Relaxed point defects in KSmP2S6 (P21)

Each is one defect in a periodic cell, named by the atoms that it adds and removes. Nearby atoms may have rearranged, and its site needn't be the most stable one. Unless it was free, the lattice is the bulk crystal's, which may come from another functional.

P in place of one Sm atom (K6P13S36Sm5, charge +4), loosely relaxed in r2SCAN:
60
Lattice="6.5476 7.4413 -0.0121 6.07 0 10.0192 7.0251 -7.4413 -10.0434" pbc="T T T"
S 7.647 -5.134 -7.554
S 13.001 -1.676 -7.265
P 11.374 -0.697 -6.776
S 11.277 0.341 -5.16
K 5.427 -3.418 -5.148
K 11.983 -3.921 -4.951
K 14.735 0.026 -4.992
K 8.017 0.119 -5.015
S 8.801 -3.283 -4.818
P 8.725 -3.748 -2.921
P 8.562 3.621 -2.941
S 7.179 2.199 -2.643
S 13.822 2.219 -2.604
S 6.006 -1.519 -2.507
S 12.639 -1.324 -2.445
S 10.356 -4.235 -1.861
P 7.732 -2.125 -1.765
S 2.728 -0.738 -1.774
S 10.182 3.1 -1.789
S 15.89 -0.781 -1.665
S 9.18 -0.699 -1.662
P 7.757 5.319 -1.741
P 14.221 -1.726 -1.395
P 14.142 2.124 -0.452
S 12.196 1.198 -0.223
S 12.325 -6.669 -0.122
S 5.536 0.751 -0.136
Sm 4.521 -2.108 0.031
Sm 11.071 -2.113 0.01
Sm 2.133 1.478 -0.041
Sm 8.327 1.722 -0.045
S 7.423 -3.12 0.092
S 13.981 -3.013 0.078
S 7.53 4.541 0.146
Sm 4.802 5.322 0.131
P 12.112 -5.443 1.421
S 9.445 -0.495 1.624
S 10.447 -4.504 1.742
P 5.309 1.569 1.72
S 3.845 3.024 1.681
S 10.283 3.093 1.739
S 2.802 -0.608 1.823
P 11.871 1.817 1.772
S 16.008 -0.816 1.932
S 12.454 -1.412 2.413
S 5.84 -1.57 2.534
S 7.024 2.207 2.5
S 13.571 2.414 2.544
P 11.072 0 2.79
P 4.497 -0.129 2.911
S 10.784 0.483 4.67
K 7.654 -0.142 4.831
S 4.28 0.377 4.797
K 11.644 3.796 4.933
S 8.441 4.127 5.226
S 14.92 4.2 5.227
P 8.383 3.108 6.85
S 6.845 2.013 7.336
S 12.066 5.971 7.591
S 9.876 2.958 8.138

P in place of one Sm atom (K6P13S36Sm5, charge -2), loosely relaxed in r2SCAN:
60
Lattice="6.5476 7.4413 -0.0121 6.07 0 10.0192 7.0251 -7.4413 -10.0434" pbc="T T T"
Sm 11.673 -2.095 -9.975
P 5.991 -6.006 -8.292
S 7.648 -5.28 -7.433
S 12.956 -1.649 -7.291
P 11.592 -0.185 -7.077
S 11.335 0.558 -5.259
K 8.126 0.074 -5.188
K 5.55 -3.661 -5.066
K 12.093 -3.741 -5.036
K 14.612 -0.063 -4.873
S 8.999 -3.007 -4.737
P 8.636 3.662 -2.976
P 8.521 -3.713 -2.95
S 13.801 2.243 -2.822
S 7.354 2.14 -2.737
S 6.015 -1.377 -2.643
S 12.639 -1.534 -2.515
S 10.289 3.207 -1.855
S 10.296 -4.203 -1.842
P 14.349 -2.194 -1.698
P 7.67 -2.047 -1.738
S 15.812 -0.834 -1.659
S 2.644 -0.719 -1.696
S 9.231 -0.699 -1.743
P 7.734 5.281 -1.745
P 9.415 -5.353 -0.195
S 12.402 -6.868 -0.082
S 5.698 0.728 -0.141
S 11.704 0.857 -0.149
Sm 8.62 1.605 -0.083
Sm 4.646 -2.035 -0.015
Sm 11.178 -1.98 0.004
Sm 1.913 1.655 0.001
S 13.941 -3.052 0.125
S 7.281 -2.765 0.084
S 7.421 4.402 0.067
S 10.405 -4.501 1.393
S 2.824 -0.57 1.721
P 5.362 1.56 1.685
P 11.693 1.653 1.73
S 3.895 2.995 1.681
S 10.234 3.109 1.73
S 9.233 -0.68 1.805
S 16.028 -0.711 1.892
S 7.067 2.183 2.498
S 13.375 2.238 2.538
S 12.268 -1.475 2.613
S 5.727 -1.591 2.715
P 4.439 -0.075 2.891
P 10.852 -0.055 2.904
S 4.133 0.592 4.721
S 10.571 0.498 4.778
K 7.473 -0.054 5.01
K 11.555 3.619 4.987
S 14.97 4.291 5.194
S 8.427 4.206 5.29
P 8.133 3.574 7.135
S 6.802 2.088 7.352
S 12.078 5.885 7.473
S 9.781 3.062 8.264

P in place of one Sm atom (K6P13S36Sm5, charge -4), loosely relaxed in r2SCAN:
60
Lattice="6.5476 7.4413 -0.0121 6.07 0 10.0192 7.0251 -7.4413 -10.0434" pbc="T T T"
Sm 11.72 -2.06 -9.972
S 7.619 -5.334 -7.535
S 12.987 -1.559 -7.324
P 11.56 -0.144 -7.11
S 11.297 0.509 -5.252
K 5.517 -3.743 -5.171
K 11.896 -3.559 -4.945
K 8.031 -0.042 -4.948
K 14.644 0.007 -4.933
S 8.713 -3.105 -4.77
P 8.657 3.689 -2.968
P 8.712 -3.55 -2.815
S 5.981 -1.639 -2.795
S 7.35 2.193 -2.726
S 14.096 2.156 -2.604
S 12.779 -1.327 -2.474
S 10.52 -3.903 -2.013
S 10.311 3.194 -1.875
P 14.443 -2.097 -1.698
S 15.979 -0.81 -1.703
S 2.693 -0.702 -1.694
S 9.321 -0.606 -1.675
P 7.784 5.317 -1.733
P 7.578 -2.021 -1.462
P 14.566 1.765 -0.566
Sm 5.011 -2.079 -0.18
S 5.79 0.758 -0.204
S 12.286 -6.769 -0.123
Sm 8.688 1.611 -0.06
Sm 11.158 -1.961 -0.014
S 11.533 0.891 -0.048
Sm 1.871 1.645 -0.03
S 7.415 -3.716 0.086
S 14.025 -2.989 0.105
S 7.424 4.428 0.063
S 2.966 -0.647 1.59
P 5.412 1.562 1.62
S 3.91 2.97 1.626
P 11.898 -5.872 1.696
S 10.531 -4.432 1.672
P 11.635 1.671 1.838
S 10.266 3.197 1.793
S 16.015 -0.756 1.884
S 9.197 -0.723 1.88
S 7.073 2.226 2.486
S 5.901 -1.582 2.609
S 12.278 -1.421 2.653
P 4.538 -0.124 2.778
S 13.311 2.114 2.77
P 10.811 -0.065 2.958
S 4.192 0.533 4.616
S 10.525 0.482 4.84
K 7.459 -0.015 5.006
K 11.561 3.662 4.996
S 14.962 4.336 5.201
S 8.433 4.261 5.269
P 8.158 3.639 7.123
S 6.811 2.162 7.33
S 12.129 5.925 7.474
S 9.8 3.078 8.238

P in place of one Sm atom (K6P13S36Sm5, charge +1, atomic moments summing to 0.6 μB), loosely relaxed in r2SCAN:
60
Lattice="6.5476 7.4413 -0.0121 6.07 0 10.0192 7.0251 -7.4413 -10.0434" pbc="T T T"
Sm 11.737 -2.068 -9.988
S 7.559 -5.321 -7.509
S 12.921 -1.59 -7.336
P 11.567 -0.12 -7.088
K 5.47 -3.653 -5.236
S 11.321 0.539 -5.244
K 8.137 0.027 -5.062
K 12.066 -3.735 -5.016
K 14.678 -0.04 -4.959
S 8.823 -3.329 -4.804
P 8.622 3.652 -2.952
P 8.728 -3.802 -2.911
S 7.287 2.168 -2.713
S 6.01 -1.555 -2.564
S 13.786 2.182 -2.613
S 12.615 -1.52 -2.439
S 10.301 -4.355 -1.825
P 7.712 -2.179 -1.773
S 10.234 3.137 -1.78
P 7.754 5.316 -1.756
S 2.687 -0.704 -1.722
P 14.343 -2.157 -1.642
S 9.192 -0.803 -1.643
S 15.753 -0.719 -1.503
P 14.182 2.042 -0.514
S 12.241 1.085 -0.197
S 12.26 -6.753 -0.141
S 5.646 0.721 -0.147
Sm 8.368 1.702 -0.061
Sm 11.244 -2.213 0.013
Sm 4.538 -2.056 0.029
Sm 1.911 1.626 -0.023
S 7.362 -3.189 0.064
S 7.488 4.493 0.102
S 13.997 -3.083 0.157
S 9.49 -0.541 1.589
P 11.891 -5.888 1.669
S 10.475 -4.459 1.66
P 5.343 1.571 1.692
S 3.878 2.993 1.69
S 10.332 3.074 1.694
S 2.838 -0.588 1.788
P 11.904 1.772 1.775
S 16.008 -0.71 1.854
S 12.454 -1.439 2.509
S 7.067 2.201 2.484
S 5.838 -1.579 2.602
S 13.574 2.377 2.59
P 11.065 -0.025 2.808
P 4.506 -0.103 2.894
S 10.743 0.516 4.666
S 4.255 0.496 4.751
K 7.587 -0.005 5.014
K 11.582 3.74 5.006
S 14.983 4.289 5.233
S 8.458 4.306 5.315
P 8.183 3.649 7.148
S 6.83 2.177 7.362
S 12.099 5.944 7.491
S 9.802 3.121 8.289

P in place of one Sm atom (K6P13S36Sm5, charge -1, atomic moments summing to 0.5 μB), loosely relaxed in r2SCAN:
60
Lattice="6.5476 7.4413 -0.0121 6.07 0 10.0192 7.0251 -7.4413 -10.0434" pbc="T T T"
S 7.502 -5.214 -7.509
S 12.915 -1.595 -7.359
P 11.508 -0.183 -7.114
S 11.274 0.557 -5.3
K 12.155 -3.749 -5.112
K 8.088 0.046 -5.129
K 5.518 -3.66 -4.994
K 14.604 -0.059 -4.951
S 9.043 -3.088 -4.693
P 8.638 3.662 -2.964
P 8.532 -3.769 -2.918
S 13.833 2.174 -2.767
S 7.359 2.138 -2.714
S 6.043 -1.43 -2.584
S 12.631 -1.535 -2.536
S 10.294 3.208 -1.841
S 10.254 -4.24 -1.693
P 14.361 -2.173 -1.735
P 7.711 -2.087 -1.699
S 15.834 -0.817 -1.723
S 2.656 -0.72 -1.681
S 9.249 -0.725 -1.72
P 7.74 5.285 -1.736
S 11.753 0.882 -0.153
S 12.311 -6.814 -0.147
S 5.719 0.711 -0.145
Sm 8.628 1.614 -0.071
P 15.772 2.114 -0.136
Sm 17.732 -2.115 0
Sm 4.657 -2.043 0.011
Sm 11.267 -1.895 0.021
Sm 1.902 1.661 -0.037
S 13.978 -3.021 0.099
S 7.349 -2.857 0.118
S 7.416 4.406 0.075
S 10.418 -4.497 1.475
P 11.95 -6 1.674
S 2.82 -0.557 1.724
P 5.36 1.556 1.672
P 11.725 1.657 1.736
S 3.881 2.986 1.651
S 10.261 3.106 1.748
S 9.274 -0.67 1.815
S 15.969 -0.697 1.825
S 7.061 2.192 2.486
S 13.416 2.236 2.542
S 12.304 -1.482 2.634
S 5.739 -1.582 2.703
P 4.444 -0.071 2.89
P 10.892 -0.051 2.919
S 4.14 0.591 4.721
S 10.618 0.493 4.794
K 7.499 -0.041 5.007
K 11.574 3.634 4.988
S 14.966 4.291 5.206
S 8.442 4.213 5.261
P 8.146 3.587 7.105
S 6.799 2.115 7.335
S 12.089 5.899 7.476
S 9.782 3.056 8.243

P in place of one Sm atom (K6P13S36Sm5, charge -3, atomic moments summing to 0.5 μB), loosely relaxed in r2SCAN:
60
Lattice="6.5476 7.4413 -0.0121 6.07 0 10.0192 7.0251 -7.4413 -10.0434" pbc="T T T"
Sm 11.753 -2.069 -9.96
S 7.637 -5.343 -7.522
S 13.027 -1.576 -7.326
P 11.603 -0.164 -7.095
S 11.355 0.496 -5.237
K 5.506 -3.711 -5.133
K 8.151 -0.07 -5.049
K 11.938 -3.588 -4.935
K 14.645 0.007 -4.895
S 8.758 -3.145 -4.748
P 8.682 3.694 -2.999
P 8.693 -3.513 -2.789
S 6.116 -1.377 -2.799
S 7.405 2.174 -2.754
S 13.969 2.268 -2.608
S 12.768 -1.357 -2.459
S 10.444 -3.996 -1.931
S 9.461 -0.513 -1.909
S 10.359 3.243 -1.904
P 14.445 -2.108 -1.673
S 15.963 -0.803 -1.674
S 2.706 -0.706 -1.717
P 7.8 5.303 -1.746
P 7.759 -1.768 -1.617
P 14.385 1.934 -0.516
Sm 4.998 -2.025 -0.207
S 5.798 0.788 -0.224
S 12.298 -6.778 -0.117
Sm 8.718 1.615 -0.111
Sm 11.206 -1.996 -0.006
S 11.605 0.846 -0.022
Sm 1.884 1.641 -0.021
S 14.021 -2.988 0.133
S 7.46 4.404 0.05
S 7.136 -3.783 0.289
S 2.972 -0.639 1.549
P 5.434 1.563 1.624
S 3.937 2.971 1.642
P 11.921 -5.891 1.708
S 10.535 -4.465 1.681
S 9.181 -0.768 1.737
S 10.25 3.152 1.779
S 16.048 -0.779 1.914
P 11.606 1.625 1.882
S 7.114 2.19 2.475
S 5.881 -1.595 2.581
S 12.224 -1.469 2.659
P 4.532 -0.124 2.759
P 10.737 -0.125 2.929
S 13.232 2.033 2.905
S 4.167 0.517 4.597
S 10.373 0.411 4.792
K 7.353 -0.037 5.05
K 11.511 3.627 5.054
S 14.969 4.341 5.174
S 8.41 4.267 5.289
P 8.155 3.635 7.14
S 6.799 2.17 7.362
S 12.135 5.911 7.483
S 9.802 3.077 8.246

P in place of one S atom (K6P13S35Sm6, charge +1), relaxed in r2SCAN:
60
Lattice="6.5476 7.4413 -0.0121 6.07 0 10.0192 7.0251 -7.4413 -10.0434" pbc="T T T"
Sm 11.754 -2.053 -9.954
S 7.523 -5.222 -7.492
S 12.789 -1.558 -7.304
P 11.456 -0.061 -7.126
S 11.147 0.621 -5.314
K 5.491 -3.64 -5.107
K 8.039 0.036 -5.051
K 14.63 0.044 -5.11
K 11.955 -3.715 -5.016
S 8.858 -3.102 -4.828
P 8.585 -3.746 -2.992
P 8.614 3.644 -2.911
S 13.832 2.195 -2.754
S 12.717 -1.317 -2.716
S 7.252 2.187 -2.676
S 5.976 -1.481 -2.519
S 13.61 -4.735 -1.995
S 10.231 -4.229 -1.846
P 7.719 -2.094 -1.77
P 14.396 -1.945 -1.849
S 9.184 -0.659 -1.778
S 10.234 3.119 -1.761
S 2.674 -0.69 -1.665
P 7.754 5.305 -1.699
S 15.879 -0.596 -1.634
P 13.775 -3.365 -0.273
S 12.231 0.757 -0.222
S 12.32 -6.792 -0.09
Sm 11.11 -2.015 -0.106
S 5.54 0.757 -0.101
Sm 8.393 1.658 -0.066
Sm 14.958 1.746 -0.082
Sm 4.657 -2.09 0.038
S 7.446 -2.931 0.08
S 7.467 4.47 0.15
Sm 2.096 1.521 0.174
S 10.442 -4.441 1.572
P 11.899 1.57 1.625
S 10.4 2.966 1.631
P 11.9 -5.875 1.688
S 9.399 -0.594 1.69
S 15.932 -0.57 1.688
P 5.326 1.559 1.768
S 3.877 3.009 1.806
S 2.857 -0.68 1.89
S 13.594 2.238 2.444
S 12.42 -1.597 2.456
S 7.075 2.164 2.499
S 5.864 -1.583 2.678
P 11.077 -0.136 2.789
P 4.516 -0.132 2.984
S 10.828 0.413 4.662
S 4.251 0.481 4.836
K 11.593 3.656 4.947
K 7.665 -0.029 4.989
S 8.301 3.702 5.248
S 14.961 4.272 5.267
P 8.247 3.739 7.189
S 12.112 5.943 7.524
S 9.845 3.12 8.276

P in place of one S atom (K6P13S35Sm6, charge +3), loosely relaxed in r2SCAN:
60
Lattice="6.5476 7.4413 -0.0121 6.07 0 10.0192 7.0251 -7.4413 -10.0434" pbc="T T T"
S 7.699 -5.016 -7.503
S 12.842 -1.586 -7.312
P 11.512 -0.137 -6.979
P 9.066 -4.785 -5.829
S 10.418 -6.497 -5.441
S 11.216 0.542 -5.166
K 12.234 -3.714 -4.992
K 5.149 -3.434 -5.017
K 8.043 0.14 -4.955
K 14.256 -0.413 -4.767
S 7.912 -4.848 -4.037
P 9.204 -3.371 -3.083
P 8.53 3.618 -2.885
S 6.1 -1.525 -2.55
S 12.542 -1.596 -2.461
S 7.221 2.139 -2.548
P 7.811 -2.166 -1.754
S 10.218 3.134 -1.789
P 14.317 -2.142 -1.699
S 2.742 -0.768 -1.724
S 15.699 -0.612 -1.671
P 7.739 5.321 -1.691
S 10.22 -4.381 -1.605
S 9.24 -0.698 -1.585
S 12.306 0.782 -0.154
Sm 2.044 1.678 -0.176
S 5.628 0.677 -0.071
S 12.313 -6.619 0.006
S 7.394 -3.107 0.024
Sm 4.629 -2.12 -0.026
Sm 17.781 -1.983 -0.007
Sm 8.422 1.674 0.015
S 14.079 -2.994 0.133
Sm 11.279 -2.055 0.07
Sm 15.026 1.618 0.216
S 7.408 4.495 0.153
S 2.659 -0.562 1.629
S 3.882 3.081 1.591
P 5.297 1.619 1.702
P 11.91 1.618 1.683
S 10.42 3.026 1.658
P 11.865 -5.899 1.843
S 9.434 -0.594 1.759
S 15.97 -0.583 1.847
S 10.504 -4.409 1.856
S 12.439 -1.518 2.645
S 6.981 2.168 2.59
S 13.579 2.303 2.556
P 4.171 0.047 2.796
P 11.064 -0.07 2.898
S 5.456 -1.394 3.131
S 10.8 0.509 4.755
K 7.722 -0.018 5.049
K 11.525 3.602 5.148
S 8.47 4.238 5.227
S 14.748 4.212 5.265
P 8.205 3.673 7.091
S 6.881 2.174 7.34
S 12.116 6.058 7.554
S 9.862 3.217 8.214

P in place of one S atom (K6P13S35Sm6, charge +5), loosely relaxed in r2SCAN:
60
Lattice="6.5476 7.4413 -0.0121 6.07 0 10.0192 7.0251 -7.4413 -10.0434" pbc="T T T"
S 7.682 -4.972 -7.462
S 12.831 -1.586 -7.359
P 11.523 -0.127 -6.956
P 9.067 -4.787 -5.798
S 10.458 -6.497 -5.453
K 5.238 -3.446 -5.08
K 8.088 -0.129 -5.067
S 11.252 0.506 -5.123
K 12.211 -3.644 -4.978
K 14.306 -0.468 -4.828
S 7.922 -4.919 -4.008
P 9.187 -3.415 -3.061
P 8.751 3.062 -3.067
S 7.227 1.945 -2.615
S 6.058 -1.582 -2.499
S 12.549 -1.566 -2.46
S 2.728 -0.774 -1.795
S 10.26 2.901 -1.797
P 7.792 -2.217 -1.729
P 14.337 -2.081 -1.728
S 15.697 -0.533 -1.702
S 10.218 -4.395 -1.577
S 9.234 -0.749 -1.596
P 7.535 5.8 -1.485
S 5.619 0.719 -0.1
S 12.293 0.778 -0.13
Sm 2 1.814 -0.122
S 12.306 -6.61 0.034
Sm 17.565 -1.952 0.043
S 7.311 4.567 0.026
S 7.405 -3.105 0.083
S 14.169 -2.892 0.141
Sm 4.72 -2.063 0.086
Sm 11.289 -2.078 0.06
Sm 8.465 1.483 0.076
Sm 15.008 1.632 0.243
S 2.668 -0.501 1.594
S 10.385 3.01 1.628
S 3.863 3.118 1.631
P 11.893 1.604 1.705
P 5.297 1.676 1.674
S 9.42 -0.653 1.799
P 11.861 -5.882 1.87
S 10.495 -4.401 1.869
S 15.929 -0.536 1.919
S 7.005 2.264 2.494
S 12.441 -1.533 2.612
S 13.544 2.3 2.602
P 4.182 0.094 2.771
P 11.066 -0.098 2.918
S 5.479 -1.368 3.042
S 10.824 0.432 4.792
K 7.717 0.194 4.962
K 11.532 3.562 5.069
S 8.486 4.181 5.2
S 14.793 4.206 5.409
P 8.222 3.707 7.085
S 6.871 2.239 7.393
S 12.04 6.251 7.49
S 9.887 3.266 8.219

P in place of one S atom (K6P13S35Sm6, charge -1), relaxed in r2SCAN:
60
Lattice="6.5476 7.4413 -0.0121 6.07 0 10.0192 7.0251 -7.4413 -10.0434" pbc="T T T"
S 7.517 -5.271 -7.486
S 12.747 -1.572 -7.379
P 11.453 -0.058 -7.133
S 11.184 0.574 -5.285
K 5.538 -3.738 -5.06
K 12.087 -3.716 -5.038
K 14.562 -0.058 -5.01
K 8.045 -0.005 -5.016
S 8.945 -3.132 -4.769
P 8.652 -3.785 -2.934
P 8.63 3.658 -2.916
S 7.32 2.152 -2.712
S 13.859 2.178 -2.735
S 12.637 -1.501 -2.561
S 6.061 -1.504 -2.536
S 10.272 -4.3 -1.785
S 15.829 -0.655 -1.793
S 10.252 3.15 -1.755
P 7.776 -2.136 -1.717
P 14.358 -2.126 -1.698
S 9.247 -0.721 -1.67
P 7.722 5.294 -1.702
S 2.653 -0.73 -1.65
S 12.23 0.763 -0.15
S 12.197 -6.74 -0.13
S 5.696 0.703 -0.135
Sm 1.828 1.741 -0.053
Sm 15.009 1.651 -0.083
Sm 4.667 -2.056 0.016
Sm 11.376 -2.064 -0.003
Sm 17.572 -2.099 -0.002
Sm 8.429 1.662 -0.042
S 7.411 -3.006 0.099
S 7.351 4.423 0.108
P 14.127 -2.938 0.195
S 10.428 -4.425 1.629
S 3.862 2.958 1.646
S 10.405 3.011 1.642
P 11.882 -5.869 1.689
S 2.834 -0.593 1.729
S 9.412 -0.597 1.698
P 5.343 1.55 1.695
P 11.887 1.595 1.686
S 15.877 -0.55 1.752
S 7.05 2.192 2.511
S 13.595 2.239 2.493
S 5.786 -1.577 2.681
S 12.352 -1.528 2.689
P 4.445 -0.098 2.894
P 10.997 -0.065 2.887
S 4.146 0.557 4.726
S 10.678 0.591 4.716
K 7.542 -0.003 5.047
K 11.59 3.722 5.008
S 8.465 4.279 5.212
S 15.009 4.309 5.271
P 8.173 3.68 7.074
S 6.82 2.201 7.305
S 12.092 5.937 7.497
S 9.811 3.106 8.194

P in place of one S atom (K6P13S35Sm6, charge +2, atomic moments summing to 0.5 μB), loosely relaxed in r2SCAN:
60
Lattice="6.5476 7.4413 -0.0121 6.07 0 10.0192 7.0251 -7.4413 -10.0434" pbc="T T T"
S 7.494 -5.227 -7.517
S 12.8 -1.55 -7.417
P 11.452 -0.101 -7.083
P 9.476 -4.834 -5.656
S 11.187 0.48 -5.222
K 5.282 -3.688 -5.06
K 12.358 -3.578 -5.032
K 8.025 0.085 -4.976
K 14.337 -0.356 -4.941
S 8.14 -4.894 -3.986
P 9.239 -3.326 -3.032
P 8.584 3.654 -2.885
S 6.081 -1.536 -2.583
S 7.279 2.157 -2.609
S 12.545 -1.531 -2.48
P 7.791 -2.15 -1.753
S 10.24 3.161 -1.752
P 14.287 -2.125 -1.697
S 2.675 -0.713 -1.652
S 15.694 -0.623 -1.686
P 7.726 5.325 -1.692
S 10.268 -4.292 -1.531
S 9.208 -0.665 -1.547
S 12.086 -6.656 -0.109
S 5.662 0.69 -0.097
S 12.294 0.779 -0.132
Sm 1.788 1.69 -0.064
S 7.374 -3.126 0.006
Sm 4.646 -2.083 -0.012
Sm 17.719 -2.009 -0.023
Sm 8.421 1.701 0.012
S 13.996 -2.961 0.144
Sm 11.224 -2.029 0.1
S 7.374 4.48 0.139
Sm 15.046 1.608 0.191
S 3.827 3.028 1.604
P 11.79 -5.854 1.747
S 2.71 -0.568 1.701
P 5.296 1.619 1.676
P 11.895 1.616 1.702
S 10.419 3.041 1.657
S 10.359 -4.402 1.816
S 15.88 -0.627 1.818
S 9.381 -0.548 1.786
S 6.968 2.214 2.566
S 13.576 2.286 2.555
S 12.358 -1.533 2.709
P 4.273 0.018 2.82
P 11.02 -0.048 2.923
S 5.591 -1.435 3
S 3.737 0.879 4.716
S 10.758 0.58 4.764
K 7.688 0.018 5.082
K 11.604 3.641 5.104
S 8.529 4.244 5.297
S 14.877 4.286 5.285
P 8.172 3.655 7.143
S 6.801 2.195 7.343
S 12.093 5.994 7.515
S 9.772 3.137 8.308

S in place of one K atom (K5P12S37Sm6, charge +1), loosely relaxed in r2SCAN:
60
Lattice="6.5476 7.4413 -0.0121 6.07 0 10.0192 7.0251 -7.4413 -10.0434" pbc="T T T"
S 7.59 -5.204 -7.629
S 12.853 -1.536 -7.477
P 11.529 -0.057 -7.174
S 11.239 0.502 -5.323
K 5.613 -3.832 -5.051
S 15.38 -0.796 -5.14
K 11.96 -3.333 -5.026
K 8.087 0.01 -5.023
S 8.874 -3.114 -4.73
P 8.62 -3.771 -2.891
P 8.643 3.583 -2.902
S 13.878 2.168 -2.673
S 7.287 2.121 -2.649
S 6.032 -1.475 -2.496
S 12.608 -1.36 -2.506
S 10.267 -4.23 -1.74
P 7.75 -2.107 -1.686
P 14.315 -1.962 -1.707
S 2.67 -0.733 -1.712
S 10.241 3.083 -1.714
P 7.752 5.272 -1.749
S 9.224 -0.682 -1.63
S 15.824 -0.61 -1.641
S 12.234 -6.657 -0.216
S 12.211 0.762 -0.109
Sm 1.854 1.691 -0.11
Sm 4.663 -2.112 -0.035
Sm 11.203 -2.022 0.041
Sm 17.774 -1.982 0.006
S 5.567 0.743 -0.044
Sm 8.388 1.647 0.013
Sm 14.97 1.742 -0.022
S 14.005 -2.959 0.051
S 7.388 4.433 0.084
S 7.413 -2.935 0.161
P 11.921 -5.826 1.645
S 2.715 -0.685 1.611
S 10.442 -4.408 1.654
S 15.954 -0.527 1.695
P 11.863 1.6 1.717
S 3.755 3.015 1.693
S 10.366 3.008 1.677
S 9.364 -0.567 1.799
P 5.205 1.6 1.778
S 13.567 2.257 2.526
S 6.902 2.174 2.643
S 5.687 -1.587 2.74
S 12.346 -1.539 2.681
P 4.259 -0.214 2.792
P 11.013 -0.064 2.929
S 3.602 0.145 4.835
S 10.739 0.572 4.775
K 7.709 -0.18 4.978
K 11.745 3.606 4.99
S 8.542 4.583 5.125
S 15.049 4.164 5.269
S 6.917 2.329 7.042
P 8.2 3.841 7.144
S 12.13 5.938 7.437
S 9.825 3.237 8.193

S in place of one K atom (K5P12S37Sm6, charge +3), loosely relaxed in r2SCAN:
60
Lattice="6.5476 7.4413 -0.0121 6.07 0 10.0192 7.0251 -7.4413 -10.0434" pbc="T T T"
S 7.605 -5.207 -7.639
S 12.907 -1.526 -7.451
P 11.559 -0.07 -7.184
S 11.281 0.508 -5.331
K 5.573 -3.769 -5.076
K 11.957 -3.416 -5.046
S 15.4 -0.698 -5.048
K 8.087 0.015 -5.013
S 8.831 -3.183 -4.729
P 8.592 -3.761 -2.858
P 8.63 3.538 -2.896
S 7.251 2.111 -2.633
S 13.783 2.207 -2.636
S 6.022 -1.475 -2.489
S 12.612 -1.373 -2.511
S 10.234 -4.272 -1.743
P 7.743 -2.077 -1.677
P 14.309 -1.964 -1.688
S 2.699 -0.75 -1.731
S 9.225 -0.669 -1.661
S 10.228 3.059 -1.712
P 7.759 5.287 -1.742
S 15.815 -0.606 -1.612
S 12.273 -6.691 -0.223
S 12.209 0.769 -0.113
Sm 1.916 1.673 -0.14
Sm 4.648 -2.108 -0.008
Sm 11.213 -2.036 0.017
Sm 17.801 -2.016 -0.02
S 5.522 0.763 -0.05
Sm 8.365 1.626 0.038
Sm 14.944 1.751 -0.001
S 14.014 -2.979 0.062
S 7.402 4.435 0.087
S 7.426 -2.908 0.169
P 11.947 -5.816 1.608
S 10.465 -4.411 1.636
S 2.694 -0.682 1.637
S 15.985 -0.53 1.691
P 11.856 1.623 1.714
S 3.765 3.046 1.698
S 10.347 3.004 1.69
S 9.379 -0.606 1.795
P 5.202 1.614 1.783
S 13.56 2.266 2.533
S 12.393 -1.531 2.628
S 6.91 2.174 2.632
S 5.687 -1.58 2.732
P 4.255 -0.21 2.794
P 11.025 -0.088 2.907
S 10.772 0.515 4.767
S 3.661 0.153 4.865
K 7.708 -0.177 4.959
K 11.663 3.615 4.993
S 8.471 4.669 5.123
S 15.007 4.119 5.266
S 6.939 2.337 7.038
P 8.207 3.855 7.134
S 12.146 5.957 7.438
S 9.849 3.254 8.15

S in place of one K atom (K5P12S37Sm6, charge -1), loosely relaxed in r2SCAN:
60
Lattice="6.5476 7.4413 -0.0121 6.07 0 10.0192 7.0251 -7.4413 -10.0434" pbc="T T T"
S 7.496 -5.316 -7.529
S 12.703 -1.613 -7.348
P 11.411 -0.102 -7.127
S 11.065 0.558 -5.316
K 5.593 -3.833 -5.081
K 11.93 -3.815 -4.989
K 7.964 0.077 -5.032
S 9.781 -6.282 -4.8
S 8.875 -2.934 -4.722
P 8.622 -3.732 -2.942
P 8.611 3.653 -2.928
S 13.887 2.192 -2.766
S 7.265 2.182 -2.71
S 6.012 -1.498 -2.546
S 12.545 -1.506 -2.511
S 10.228 3.125 -1.773
S 10.235 -4.205 -1.743
P 14.26 -2.157 -1.732
P 7.731 -2.116 -1.724
S 15.75 -0.767 -1.676
S 2.639 -0.731 -1.662
P 7.72 5.28 -1.696
S 9.186 -0.673 -1.65
S 5.65 0.727 -0.169
S 12.214 0.743 -0.172
S 12.144 -6.761 -0.147
Sm 14.999 1.663 -0.122
Sm 4.673 -2.084 -0.035
Sm 17.67 -2.09 0.043
Sm 11.204 -2.049 -0.001
Sm 1.78 1.641 -0.022
Sm 8.389 1.67 -0.042
S 7.396 -2.997 0.089
S 13.93 -3.028 0.106
S 7.383 4.428 0.131
S 10.394 -4.445 1.624
S 10.397 3.013 1.618
P 11.845 -5.902 1.691
S 2.823 -0.674 1.714
S 9.372 -0.554 1.736
S 15.863 -0.565 1.69
P 5.294 1.535 1.68
P 11.884 1.598 1.653
S 3.8 2.922 1.68
S 6.989 2.182 2.515
S 13.591 2.24 2.456
S 5.921 -1.619 2.568
S 12.317 -1.544 2.668
P 4.496 -0.245 2.78
P 11.004 -0.047 2.873
S 10.733 0.633 4.703
S 4.321 0.021 4.805
K 11.526 3.805 4.965
K 7.66 0.024 5.05
S 8.382 4.24 5.274
S 15.001 4.306 5.264
P 8.096 3.618 7.099
S 6.753 2.135 7.356
S 12.071 5.897 7.527
S 9.705 3.097 8.288
